Relaxed structures: P-6m2 InSe(0001) on F-43m BeS(111)B

3 cells of InSe(0001) on 4 of BeS(111)B, with [1-100] along [10-1]; the film is strained by −1.3% and −1.3% in the plane and +1.0% along its normal. The learned potential PET-MAD placed the film on the substrate, for up to three pairs of terminations. DFT then relaxed up to 6 Å on each side of the interface, with the rest of the substrate held and the rest of the film rigid, and the same atoms of each slab alone.

The interface (32 Be, 24 In, 32 S and 24 Se atoms), relaxed in r2SCAN+rVV10:
112
Lattice="6.8798 0 0 -3.4399 5.9581 0 0 0 67.2" pbc="T T F"
Be 1.721 1.104 6.619
Be 0.097 3.919 6.618
Be 3.347 3.92 6.619
S -0.061 1.952 6.705
S 3.503 1.951 6.704
S -1.717 4.966 6.725
S 1.722 5.04 6.704
Be -0.001 1.982 8.807
Be 3.446 1.982 8.806
Be 1.723 4.965 8.806
Be -1.718 4.963 8.895
S -0.001 0.001 9.54
S 3.446 0 9.539
S 1.723 2.977 9.545
S 5.162 2.973 9.54
Be 0 0 11.639
Be 3.44 0 11.639
Be -1.72 2.979 11.639
Be 1.72 2.979 11.639
S 1.72 0.993 12.341
S 5.16 0.993 12.341
S 0 3.972 12.341
S 3.44 3.972 12.341
Be 1.72 0.993 14.447
Be 5.16 0.993 14.447
Be 0 3.972 14.447
Be 3.44 3.972 14.447
S 0 1.986 15.15
S 3.44 1.986 15.15
S -1.72 4.965 15.15
S 1.72 4.965 15.15
Be 0 1.986 17.256
Be 3.44 1.986 17.256
Be -1.72 4.965 17.256
Be 1.72 4.965 17.256
S 0 0 17.958
S 3.44 0 17.958
S -1.72 2.979 17.958
S 1.72 2.979 17.958
Be 0 0 20.065
Be 3.44 0 20.065
Be -1.72 2.979 20.065
Be 1.72 2.979 20.065
S 1.72 0.993 20.767
S 5.16 0.993 20.767
S 0 3.972 20.767
S 3.44 3.972 20.767
Be 1.719 0.994 22.854
Be 5.159 0.99 22.877
Be 0.003 3.974 22.877
Be 3.436 3.974 22.877
S 0.005 1.984 23.536
S 3.434 1.983 23.536
S -1.72 4.972 23.536
S 1.719 4.966 23.664
Be -0.059 2.021 25.617
Be 3.498 2.021 25.617
Be -1.721 4.898 25.618
Be 1.719 4.966 25.808
S -1.721 2.98 26.338
S 0.062 0.037 26.448
S 3.377 0.037 26.449
S 1.719 2.908 26.448
Be 1.719 0.995 27.289
Se -1.721 2.985 29.584
Se 1.719 4.971 29.585
Se 1.719 0.999 29.674
In 4.083 1.001 30.911
In 0.535 3.046 30.911
In 3.978 4.909 30.912
In 4.008 0.997 33.694
In 0.576 2.983 33.694
In -2.868 4.976 33.694
Se 1.719 1 34.988
Se -1.721 2.986 34.988
Se 1.719 4.972 34.988
Se 4.012 1.007 38.141
Se 0.572 2.993 38.141
Se -2.868 4.979 38.141
In -0.574 1.006 39.437
In 2.866 2.993 39.437
In -0.574 4.979 39.437
In -0.574 1 42.223
In 2.866 2.986 42.223
In -0.574 4.972 42.223
Se 4.013 1.001 43.52
Se 0.573 2.987 43.52
Se -2.867 4.973 43.52
Se 1.718 1.005 46.674
Se -1.722 2.991 46.674
Se 1.718 4.977 46.674
In 4.011 1.005 47.971
In 0.571 2.991 47.971
In -2.869 4.977 47.971
In 4.011 0.999 50.757
In 0.572 2.985 50.757
In -2.868 4.971 50.757
Se 1.719 1 52.055
Se -1.721 2.986 52.055
Se 1.719 4.972 52.055
Se 4.012 1.007 55.207
Se 0.572 2.993 55.207
Se -2.868 4.979 55.207
In -0.574 1.006 56.504
In 2.866 2.993 56.504
In -0.574 4.979 56.504
In -0.565 1.001 59.294
In 2.875 2.987 59.294
In -0.565 4.973 59.294
Se 4.023 1 60.592
Se 0.583 2.986 60.592
Se -2.857 4.972 60.592

The strained slab of P-6m2 InSe(0001) alone (24 In and 24 Se atoms), relaxed in r2SCAN+rVV10:
48
Lattice="6.8798 0 0 -3.4399 5.9581 0 0 0 44.8" pbc="T T F"
Se 1.723 1 6.907
Se -1.716 2.987 6.906
Se 1.723 4.973 6.906
In 4.016 1 8.206
In 0.577 2.986 8.206
In -2.864 4.973 8.206
In 4.009 1.005 10.997
In 0.569 2.991 10.997
In -2.871 4.977 10.997
Se 1.715 1.006 12.291
Se -1.724 2.992 12.291
Se 1.715 4.978 12.291
Se 4.009 1.013 15.443
Se 0.569 2.999 15.443
Se -2.871 4.985 15.443
In -0.577 1.012 16.739
In 2.863 2.998 16.739
In -0.577 4.985 16.739
In -0.577 1.006 19.526
In 2.863 2.992 19.526
In -0.577 4.978 19.526
Se 4.01 1.007 20.823
Se 0.57 2.993 20.823
Se -2.87 4.979 20.823
Se 1.715 1.011 23.977
Se -1.725 2.997 23.977
Se 1.715 4.983 23.977
In 4.008 1.011 25.273
In 0.568 2.997 25.273
In -2.872 4.983 25.273
In 4.008 1.005 28.06
In 0.569 2.991 28.06
In -2.871 4.977 28.06
Se 1.715 1.006 29.357
Se -1.724 2.992 29.357
Se 1.715 4.978 29.357
Se 4.009 1.013 32.51
Se 0.569 2.999 32.51
Se -2.871 4.985 32.51
In -0.577 1.012 33.806
In 2.863 2.998 33.806
In -0.577 4.985 33.806
In -0.568 1.007 36.596
In 2.872 2.993 36.596
In -0.568 4.979 36.596
Se 4.019 1.006 37.894
Se 0.58 2.992 37.894
Se -2.86 4.978 37.894

The interface (32 Be, 24 In, 32 S and 24 Se atoms), relaxed in r2SCAN+rVV10:
112
Lattice="6.8798 0 0 -3.4399 5.9581 0 0 0 71.68" pbc="T T F"
S 3.459 2.033 7.5
Be 3.447 1.997 9.374
Be 0.004 2.036 10.101
Be -1.67 4.938 10.102
Be 1.678 4.935 10.1
S -3.435 5.955 10.315
S 3.445 0.038 10.372
S 1.755 2.959 10.385
S 5.135 2.96 10.383
Be -1.714 2.978 12.534
Be 1.723 2.978 12.534
Be 0.004 5.957 12.529
Be -3.437 5.956 12.553
S 1.722 0.99 13.192
S 5.165 0.99 13.191
S 0.005 3.972 13.203
S 3.444 3.972 13.193
Be 1.72 0.993 15.318
Be 5.16 0.993 15.318
Be 0 3.972 15.318
Be 3.44 3.972 15.318
S 0 1.986 16.02
S 3.44 1.986 16.02
S -1.72 4.965 16.02
S 1.72 4.965 16.02
Be 0 1.986 18.126
Be 3.44 1.986 18.126
Be -1.72 4.965 18.126
Be 1.72 4.965 18.126
S 0 0 18.828
S 3.44 0 18.828
S -1.72 2.979 18.828
S 1.72 2.979 18.828
Be 0 0 20.935
Be 3.44 0 20.935
Be -1.72 2.979 20.935
Be 1.72 2.979 20.935
S 1.72 0.993 21.637
S 5.16 0.993 21.637
S 0 3.972 21.637
S 3.44 3.972 21.637
Be 1.72 0.993 23.744
Be 5.16 0.993 23.744
Be 0 3.972 23.744
Be 3.44 3.972 23.744
S 0 1.986 24.446
S 3.44 1.986 24.446
S -1.72 4.965 24.446
S 1.72 4.965 24.446
Be 3.437 1.988 26.547
Be -0.003 1.969 26.558
Be -1.74 4.977 26.558
Be 1.734 4.977 26.558
S 6.876 0.002 27.223
S -1.707 2.991 27.256
S 1.701 2.99 27.256
S -0.003 5.942 27.256
Be 6.874 0.004 29.334
Be 3.435 0.435 29.288
Be 2.089 2.766 29.289
Be 4.781 2.767 29.289
S 1.696 0.985 30.113
S 5.174 0.986 30.113
S 3.434 3.998 30.113
Se -0.017 3.981 33.184
Se 6.863 0.01 33.265
Se 3.423 1.995 33.262
In -1.158 2.011 34.528
In 2.26 3.979 34.528
In -1.153 5.955 34.528
In 2.277 0.005 37.309
In 5.718 2.001 37.309
In 2.269 3.983 37.309
Se 6.861 0.01 38.604
Se 3.422 1.996 38.604
Se -0.018 3.982 38.604
Se 2.275 0.018 41.756
Se 5.715 2.004 41.756
Se 2.275 3.99 41.756
In 4.569 0.017 43.052
In 1.129 2.003 43.052
In 4.569 3.989 43.052
In 4.569 0.011 45.839
In 1.129 1.997 45.839
In 4.568 3.983 45.839
Se 2.276 0.011 47.136
Se 5.715 1.998 47.136
Se 2.276 3.983 47.136
Se 6.861 0.016 50.289
Se 3.421 2.002 50.289
Se -0.019 3.988 50.289
In 2.274 0.015 51.586
In 5.714 2.002 51.586
In 2.274 3.988 51.586
In 2.275 0.01 54.373
In 5.714 1.996 54.373
In 2.274 3.982 54.373
Se 6.861 0.01 55.67
Se 3.422 1.996 55.67
Se -0.018 3.982 55.67
Se 2.275 0.018 58.822
Se 5.715 2.004 58.822
Se 2.275 3.99 58.822
In 4.569 0.017 60.119
In 1.129 2.003 60.119
In 4.569 3.989 60.119
In 4.578 0.012 62.909
In 1.138 1.998 62.909
In 4.578 3.984 62.909
Se 2.285 0.011 64.207
Se 5.725 1.996 64.207
Se 2.285 3.982 64.207
